Relaxed crystal structures

Rb2InGe4As7 (Cm), no spin, relaxed in r2SCAN:
{"group": "Cm", "cell": {"a": 16.893, "b": 3.842, "c": 12.58, "beta": 89.09}, "sites": [["Rb", "2a", 0, 0, 0], ["Rb", "2a", 0.4582, 0, 0.5178], ["Ge", "2a", 0.1994, 0, 0.5805], ["Ge", "2a", 0.0726, 0, 0.693], ["Ge", "2a", 0.2607, 0, 0.0736], ["Ge", "2a", 0.7043, 0, 0.3075], ["In", "2a", 0.7557, 0, 0.8107], ["As", "2a", 0.1415, 0, 0.3958], ["As", "2a", 0.333, 0, 0.9082], ["As", "2a", 0.3758, 0, 0.1963], ["As", "2a", 0.6003, 0, 0.8139], ["As", "2a", 0.6736, 0, 0.1176], ["As", "2a", 0.7901, 0, 0.6006], ["As", "2a", 0.8494, 0, 0.3198]]}

Rb2InGe4As7 (Amm2), relaxed in r2SCAN:
{"group": "Amm2", "cell": {"a": 3.802, "b": 16.687, "c": 12.569}, "sites": [["Rb", "2a", 0, 0, 0.377], ["Rb", "2a", 0, 0, 0.6675], ["In", "2b", 0.5, 0, 0.0778], ["Ge", "4e", 0.5, 0.2418, 0.1321], ["Ge", "4d", 0, 0.1567, 0.8943], ["As", "2a", 0, 0, -0.0657], ["As", "4e", 0.5, 0.1156, 0.2188], ["As", "4d", 0, 0.2805, 0.0157], ["As", "4e", 0.5, 0.1523, 0.7674]]}
